Relaxed point defects in CoOs3As8 (C2/m)

Each is one defect in a periodic cell, named by the atoms that it adds and removes. Nearby atoms may have rearranged, and its site needn't be the most stable one. Unless it was free, the lattice is the bulk crystal's, which may come from another functional.

One interstitial H atom (As8CoHOs3), relaxed in r2SCAN with the lattice free:
13
Lattice="0.0205 0.0107 -6.1441 10.5552 0.0457 -12.3056 15.8257 -3.1137 -18.453" pbc="T T T"
As 25.493 -3.034 -32.944
As 17.619 -1.528 -25.384
Co 15.866 -2.91 -24.575
As 16.756 -3.071 -22.364
As 12.092 -1.516 -19.214
As 14.044 -1.69 -17.604
Os 13.103 -1.577 -15.369
Os 8.022 -1.557 -15.337
As 9.014 -1.449 -11.479
As 6.222 -0.056 -10.078
As 4.401 -0.055 -8.468
H 3.628 -0.187 -6.478
Os 5.217 -0.17 -6.172
